Relaxed structures from a DFT study of the gas-phase insertion Al(CH3)2Cl + SiF2 → Al(SiClF2)(CH3)2

They can include metastable forms and fragments. Learned potentials proposed many of the starting structures.

A free molecule (1 Al, 2 C, 1 Cl, 2 F, 6 H and 1 Si atoms, singlet), relaxed in ωB97X-D3(BJ):
13
pbc="F F F"
Al -0.2 -0.235 0.024
C -0.439 -1.159 -1.669
H 0.532 -1.294 -2.177
H -0.909 -2.149 -1.565
H -1.061 -0.558 -2.356
C -0.705 -0.881 1.787
H 0.186 -0.98 2.431
H -1.215 -1.857 1.765
H -1.369 -0.159 2.294
F 0.749 2.872 1.183
Si 0.941 1.93 -0.095
F 0.519 2.834 -1.347
Cl 2.97 1.634 -0.276

The products' complex (1 Al, 2 C, 1 Cl, 2 F, 6 H and 1 Si atoms, singlet), relaxed in ωB97X-D3(BJ):
13
pbc="F F F"
Al -0.219 -0.143 -0.001
C -0.474 -1.05 -1.7
H -1.541 -1.056 -1.985
H -0.148 -2.102 -1.644
H 0.083 -0.566 -2.518
C -0.657 -0.792 1.777
H -0.327 -1.836 1.912
H -1.748 -0.774 1.945
H -0.191 -0.185 2.57
Cl 2.32 0.547 0.085
F 1.001 3.056 1.09
Si 0.759 2.038 -0.112
F 1.141 2.863 -1.421
